Relaxed surfaces of B2Pd9 (P-31m)

Miller indices refer to the conventional cell with roughly a = 5.0 Å, c = 7.1 Å. A slab's termination, or an adsorbate's site, needn't be the most stable one. Unless it was free, the lattice is the bulk crystal's, which may come from another functional.

A (0001) slab (4 B and 18 Pd atoms), relaxed in r2SCAN with the first 11 atoms held:
22
Lattice="4.9898 0 0 -2.4949 4.3213 0 0 0 26.0123" pbc="T T F"
Pd 0 0 5.912
Pd 2.495 1.44 5.907
Pd 0 2.881 5.907
Pd 3.343 0 8.155
Pd 0.823 1.426 8.155
Pd -1.672 2.895 8.155
B 2.495 1.44 9.387
B 0 2.881 9.387
Pd 1.645 0 10.628
Pd -0.822 1.424 10.628
Pd 1.673 2.897 10.628
Pd 0 0 12.873
Pd 2.495 1.44 12.879
Pd 0 2.881 12.879
Pd 3.341 0 15.137
Pd 0.824 1.428 15.137
Pd -1.671 2.894 15.137
B 2.495 1.44 16.395
B 0 2.881 16.395
Pd 1.646 0 17.624
Pd -0.823 1.426 17.624
Pd 1.672 2.896 17.624

A (0001) slab with H added as an adsorbate (12 B, 1 H and 54 Pd atoms), relaxed in r2SCAN with the first 33 atoms held:
67
Lattice="0 8.6426 0 -7.4847 4.3213 0 0 0 26.0123" pbc="T T F"
Pd -0.823 1.426 5.88
Pd -3.318 2.895 5.88
Pd -5.838 4.321 5.88
Pd -0.848 4.321 5.88
Pd -3.318 5.748 5.88
Pd -5.813 7.216 5.88
Pd -0.823 7.216 5.88
Pd -3.343 8.643 5.88
Pd -5.813 10.069 5.88
B -2.495 1.44 7.11
B -4.99 2.881 7.11
B 0 2.881 7.11
B -4.99 5.762 7.11
B 0 5.762 7.11
B -2.495 7.202 7.11
Pd -1.67 2.893 8.368
Pd -4.144 4.321 8.368
Pd -6.66 5.749 8.368
Pd -1.67 5.749 8.368
Pd -4.165 7.214 8.368
Pd -6.639 8.643 8.368
Pd -1.649 8.643 8.368
Pd -4.165 10.071 8.368
Pd -6.66 11.536 8.368
Pd 0 0 10.628
Pd -2.495 1.44 10.628
Pd -4.99 2.881 10.628
Pd 0 2.881 10.628
Pd -2.495 4.321 10.628
Pd -4.99 5.762 10.628
Pd 0 5.762 10.628
Pd -2.495 7.202 10.628
Pd -4.99 8.643 10.628
Pd -0.821 1.422 12.878
Pd -3.312 2.896 12.873
Pd -5.841 4.322 12.871
Pd -0.852 4.316 12.873
Pd -3.318 5.746 12.872
Pd -5.812 7.219 12.874
Pd -0.823 7.22 12.871
Pd -3.346 8.643 12.874
Pd -5.814 10.07 12.865
B -4.986 2.882 14.107
B -4.993 5.76 14.114
B -0.003 5.758 14.107
B -7.482 7.198 14.12
B -2.492 7.204 14.114
B -2.493 10.079 14.12
Pd -4.139 4.318 15.342
Pd -1.67 5.744 15.342
Pd -4.164 7.212 15.345
Pd -6.628 8.644 15.339
Pd -4.172 10.062 15.339
Pd -6.658 11.532 15.338
Pd -1.669 2.891 15.35
Pd -6.655 5.747 15.358
Pd -1.649 8.637 15.358
Pd -2.501 4.332 17.581
Pd -4.966 5.757 17.587
Pd -7.474 7.223 17.613
Pd -2.503 7.179 17.587
Pd -4.988 8.639 17.578
Pd -7.481 10.081 17.579
Pd -2.518 10.084 17.613
Pd -4.99 11.519 17.579
Pd -7.468 12.935 17.61
H -0.83 1.437 18.226

A (0001) slab with H added as an adsorbate (12 B, 1 H and 54 Pd atoms), relaxed in r2SCAN with the first 33 atoms held:
67
Lattice="0 8.6426 0 -7.4847 4.3213 0 0 0 26.0123" pbc="T T F"
Pd -0.823 1.426 5.88
Pd -3.318 2.895 5.88
Pd -5.838 4.321 5.88
Pd -0.848 4.321 5.88
Pd -3.318 5.748 5.88
Pd -5.813 7.216 5.88
Pd -0.823 7.216 5.88
Pd -3.343 8.643 5.88
Pd -5.813 10.069 5.88
B -2.495 1.44 7.11
B -4.99 2.881 7.11
B 0 2.881 7.11
B -4.99 5.762 7.11
B 0 5.762 7.11
B -2.495 7.202 7.11
Pd -1.67 2.893 8.368
Pd -4.144 4.321 8.368
Pd -6.66 5.749 8.368
Pd -1.67 5.749 8.368
Pd -4.165 7.214 8.368
Pd -6.639 8.643 8.368
Pd -1.649 8.643 8.368
Pd -4.165 10.071 8.368
Pd -6.66 11.536 8.368
Pd 0 0 10.628
Pd -2.495 1.44 10.628
Pd -4.99 2.881 10.628
Pd 0 2.881 10.628
Pd -2.495 4.321 10.628
Pd -4.99 5.762 10.628
Pd 0 5.762 10.628
Pd -2.495 7.202 10.628
Pd -4.99 8.643 10.628
Pd -0.821 1.421 12.876
Pd -3.319 2.894 12.871
Pd -5.843 4.321 12.876
Pd -0.852 4.316 12.874
Pd -3.321 5.741 12.874
Pd -5.813 7.217 12.878
Pd -0.824 7.216 12.872
Pd -3.346 8.64 12.87
Pd -5.814 10.065 12.87
B -0.001 2.876 14.121
B -4.994 5.758 14.121
B -0.001 5.758 14.112
B -2.498 7.199 14.112
B -2.496 10.079 14.113
B -4.993 11.52 14.113
Pd -1.678 2.892 15.345
Pd -4.141 4.314 15.345
Pd -1.675 5.742 15.342
Pd -4.166 7.214 15.348
Pd -6.639 8.642 15.348
Pd -1.652 8.636 15.347
Pd -4.17 10.062 15.339
Pd -6.665 11.53 15.347
Pd -6.662 5.746 15.359
Pd -0.018 2.901 17.623
Pd -2.497 4.318 17.585
Pd -4.963 5.756 17.623
Pd -0.01 5.754 17.588
Pd -2.496 7.189 17.588
Pd -4.986 8.649 17.58
Pd -0.02 8.607 17.619
Pd -2.515 10.076 17.581
Pd -4.986 11.502 17.581
H -6.658 5.753 18.208

A (0001) slab with H added as an adsorbate (12 B, 1 H and 54 Pd atoms), relaxed in r2SCAN with the first 33 atoms held:
67
Lattice="0 8.6426 0 -7.4847 4.3213 0 0 0 26.0123" pbc="T T F"
Pd -0.823 1.426 5.88
Pd -3.318 2.895 5.88
Pd -5.838 4.321 5.88
Pd -0.848 4.321 5.88
Pd -3.318 5.748 5.88
Pd -5.813 7.216 5.88
Pd -0.823 7.216 5.88
Pd -3.343 8.643 5.88
Pd -5.813 10.069 5.88
B -2.495 1.44 7.11
B -4.99 2.881 7.11
B 0 2.881 7.11
B -4.99 5.762 7.11
B 0 5.762 7.11
B -2.495 7.202 7.11
Pd -1.67 2.893 8.368
Pd -4.144 4.321 8.368
Pd -6.66 5.749 8.368
Pd -1.67 5.749 8.368
Pd -4.165 7.214 8.368
Pd -6.639 8.643 8.368
Pd -1.649 8.643 8.368
Pd -4.165 10.071 8.368
Pd -6.66 11.536 8.368
Pd 0 0 10.628
Pd -2.495 1.44 10.628
Pd -4.99 2.881 10.628
Pd 0 2.881 10.628
Pd -2.495 4.321 10.628
Pd -4.99 5.762 10.628
Pd 0 5.762 10.628
Pd -2.495 7.202 10.628
Pd -4.99 8.643 10.628
Pd -0.818 1.424 12.882
Pd -3.322 2.893 12.874
Pd -5.834 4.319 12.874
Pd -0.853 4.318 12.882
Pd -3.314 5.743 12.873
Pd -5.813 7.222 12.882
Pd -0.822 7.223 12.873
Pd -3.349 8.641 12.873
Pd -5.813 10.073 12.874
B -4.99 2.881 14.126
B 0 2.881 14.13
B -4.984 5.764 14.115
B -0.005 5.766 14.115
B -2.495 7.202 14.114
B -2.496 10.077 14.115
Pd -1.691 2.91 15.339
Pd -6.664 5.724 15.339
Pd -6.615 8.652 15.339
Pd -4.147 4.326 15.358
Pd -1.671 5.752 15.352
Pd -4.163 7.214 15.352
Pd -1.651 8.641 15.352
Pd -4.16 10.071 15.358
Pd -6.662 11.531 15.358
Pd -2.494 1.445 17.595
Pd -4.99 2.881 17.604
Pd 0 2.881 17.589
Pd -7.483 4.325 17.591
Pd -2.492 4.318 17.591
Pd -4.994 5.76 17.595
Pd -2.495 7.202 17.597
Pd -4.994 8.642 17.591
Pd -7.481 10.08 17.595
H 0 2.881 19.116

A (0001) slab with O added as an adsorbate (12 B, 1 O and 54 Pd atoms), relaxed in r2SCAN with the first 33 atoms held:
67
Lattice="0 8.6426 0 -7.4847 4.3213 0 0 0 26.0123" pbc="T T F"
Pd -0.823 1.426 5.88
Pd -3.318 2.895 5.88
Pd -5.838 4.321 5.88
Pd -0.848 4.321 5.88
Pd -3.318 5.748 5.88
Pd -5.813 7.216 5.88
Pd -0.823 7.216 5.88
Pd -3.343 8.643 5.88
Pd -5.813 10.069 5.88
B -2.495 1.44 7.11
B -4.99 2.881 7.11
B 0 2.881 7.11
B -4.99 5.762 7.11
B 0 5.762 7.11
B -2.495 7.202 7.11
Pd -1.67 2.893 8.368
Pd -4.144 4.321 8.368
Pd -6.66 5.749 8.368
Pd -1.67 5.749 8.368
Pd -4.165 7.214 8.368
Pd -6.639 8.643 8.368
Pd -1.649 8.643 8.368
Pd -4.165 10.071 8.368
Pd -6.66 11.536 8.368
Pd 0 0 10.628
Pd -2.495 1.44 10.628
Pd -4.99 2.881 10.628
Pd 0 2.881 10.628
Pd -2.495 4.321 10.628
Pd -4.99 5.762 10.628
Pd 0 5.762 10.628
Pd -2.495 7.202 10.628
Pd -4.99 8.643 10.628
Pd -0.821 1.422 12.887
Pd -3.31 2.895 12.879
Pd -5.842 4.327 12.873
Pd -0.852 4.314 12.879
Pd -3.32 5.751 12.879
Pd -5.816 7.224 12.878
Pd -0.826 7.223 12.873
Pd -3.348 8.649 12.878
Pd -5.817 10.076 12.868
B -2.487 1.436 14.133
B -4.983 2.888 14.107
B 0 2.872 14.133
B -5.002 5.764 14.118
B -0.009 5.759 14.107
B -2.491 7.214 14.118
Pd -4.142 4.325 15.344
Pd -1.674 5.749 15.344
Pd -4.166 7.215 15.346
Pd -6.627 8.647 15.342
Pd -4.174 10.063 15.342
Pd -6.658 11.532 15.337
Pd -1.672 2.897 15.364
Pd -6.653 5.749 15.38
Pd -1.652 8.637 15.38
Pd -2.516 4.358 17.595
Pd -4.955 5.768 17.606
Pd -2.518 7.175 17.606
Pd -4.996 8.653 17.577
Pd -7.484 10.091 17.577
Pd -4.998 11.527 17.577
Pd -7.45 7.291 17.672
Pd -2.589 10.097 17.672
Pd -7.433 12.875 17.678
O -0.83 1.438 18.586

A (0001) slab with O added as an adsorbate (12 B, 1 O and 54 Pd atoms), relaxed in r2SCAN with the first 33 atoms held:
67
Lattice="0 8.6426 0 -7.4847 4.3213 0 0 0 26.0123" pbc="T T F"
Pd -0.823 1.426 5.88
Pd -3.318 2.895 5.88
Pd -5.838 4.321 5.88
Pd -0.848 4.321 5.88
Pd -3.318 5.748 5.88
Pd -5.813 7.216 5.88
Pd -0.823 7.216 5.88
Pd -3.343 8.643 5.88
Pd -5.813 10.069 5.88
B -2.495 1.44 7.11
B -4.99 2.881 7.11
B 0 2.881 7.11
B -4.99 5.762 7.11
B 0 5.762 7.11
B -2.495 7.202 7.11
Pd -1.67 2.893 8.368
Pd -4.144 4.321 8.368
Pd -6.66 5.749 8.368
Pd -1.67 5.749 8.368
Pd -4.165 7.214 8.368
Pd -6.639 8.643 8.368
Pd -1.649 8.643 8.368
Pd -4.165 10.071 8.368
Pd -6.66 11.536 8.368
Pd 0 0 10.628
Pd -2.495 1.44 10.628
Pd -4.99 2.881 10.628
Pd 0 2.881 10.628
Pd -2.495 4.321 10.628
Pd -4.99 5.762 10.628
Pd 0 5.762 10.628
Pd -2.495 7.202 10.628
Pd -4.99 8.643 10.628
Pd -0.814 1.423 12.88
Pd -3.316 2.899 12.874
Pd -5.845 4.328 12.88
Pd -0.844 4.311 12.881
Pd -3.329 5.746 12.881
Pd -5.811 7.221 12.883
Pd -0.825 7.214 12.874
Pd -3.345 8.644 12.869
Pd -5.811 10.068 12.869
B -2.488 1.439 14.108
B -4.994 2.886 14.108
B -5.01 5.764 14.137
B -7.473 7.186 14.137
B -2.502 7.207 14.112
B -7.477 10.079 14.112
Pd -1.672 2.892 15.349
Pd -4.144 4.32 15.349
Pd -1.672 5.746 15.327
Pd -4.169 10.064 15.325
Pd -6.659 5.752 15.408
Pd -4.167 7.215 15.361
Pd -6.637 8.641 15.361
Pd -1.65 8.639 15.353
Pd -6.663 11.533 15.353
Pd -2.479 4.348 17.577
Pd -0.026 5.781 17.591
Pd -2.465 7.189 17.591
Pd -4.969 8.679 17.588
Pd -2.524 10.09 17.586
Pd -4.969 11.502 17.586
Pd -0.064 3.018 17.689
Pd -4.839 5.775 17.689
Pd -0.061 8.538 17.69
O -6.641 5.783 18.49
